Relaxed structures: Sc6MnAs2

The outermost plane of Sc on both faces of a (10-10) film of Sc6MnAs2 was replaced by Ti, La or Hf. The film has 18 atoms in its cell. They relaxed, at the in-plane lattice that an earlier step gave it.

A (10-10) film of Sc6MnAs2, about 12 Å thick (on the ordered crystal's own axes), relaxed in PBEsol:
18
Lattice="7.2123 0 0 0 3.8234 0 0 0 24.2975" pbc="T T F"
Sc 1.853 0 6.74
As 0.014 1.912 7.149
Sc 4.528 1.912 7.364
Mn 3.65 0 8.896
Sc 6.553 0 9.07
Sc 1.939 1.912 9.08
Sc 4.499 1.912 10.461
As 0.031 1.912 11.14
Sc 2.175 0 11.579
Sc 5.781 0 12.719
As 3.637 1.912 13.157
Sc 0.893 1.912 13.837
Sc 2.947 0 15.227
Sc 5.545 1.912 15.218
Mn 0.044 0 15.402
Sc 0.922 1.912 16.934
As 3.621 1.912 17.149
Sc 5.459 0 17.558

A (10-10) film of Sc6MnAs2, about 12 Å thick (on the ordered crystal's own axes), with Ti for the outermost Sc, spin-polarized, relaxed in PBEsol:
18
Lattice="7.2123 0 0 0 3.8234 0 0 0 23.8196" pbc="T T F"
Ti 1.918 0 6.764
As 0.084 1.912 6.904
Sc 4.508 1.912 7.043
Mn 3.602 0 8.587
Sc 6.555 0 8.791
Sc 1.907 1.912 8.894
Sc 4.491 1.912 10.19
As 0.015 1.912 10.921
Sc 2.163 0 11.374
Sc 5.769 0 12.446
As 3.621 1.912 12.899
Sc 0.885 1.912 13.63
Sc 5.513 1.912 14.926
Sc 2.949 0 15.029
Mn 7.208 0 15.232
Sc 0.902 1.912 16.776
As 3.69 1.912 16.916
Ti 5.524 0 17.056

A (10-10) film of Sc6MnAs2, about 12 Å thick (on the ordered crystal's own axes), with La for the outermost Sc, spin-polarized, relaxed in PBEsol:
18
Lattice="7.2123 0 0 0 3.8234 0 0 0 23.8196" pbc="T T F"
La 1.833 0 5.931
As 7.123 1.912 6.961
Sc 4.497 1.912 7.204
Sc 1.967 1.912 8.728
Mn 3.713 0 8.836
Sc 6.544 0 8.848
Sc 4.529 1.912 10.296
As 0.066 1.912 10.874
Sc 2.183 0 11.304
Sc 5.789 0 12.515
As 3.672 1.912 12.946
Sc 0.923 1.912 13.524
Mn 0.107 0 14.984
Sc 2.938 0 14.972
Sc 5.573 1.912 15.091
Sc 0.891 1.912 16.615
As 3.517 1.912 16.858
La 5.44 0 17.889

A (10-10) film of Sc6MnAs2, about 12 Å thick (on the ordered crystal's own axes), with Hf for the outermost Sc, spin-polarized, relaxed in PBEsol:
18
Lattice="7.2123 0 0 0 3.8234 0 0 0 23.8196" pbc="T T F"
Hf 1.964 0 6.589
As 0.035 1.912 6.906
Sc 4.508 1.912 7.05
Mn 3.615 0 8.595
Sc 6.546 0 8.794
Sc 1.917 1.912 8.881
Sc 4.487 1.912 10.202
As 0.015 1.912 10.912
Sc 2.157 0 11.373
Sc 5.763 0 12.447
As 3.621 1.912 12.907
Sc 0.881 1.912 13.618
Sc 5.523 1.912 14.939
Sc 2.939 0 15.026
Mn 0.009 0 15.224
Sc 0.902 1.912 16.769
As 3.641 1.912 16.914
Hf 5.571 0 17.231
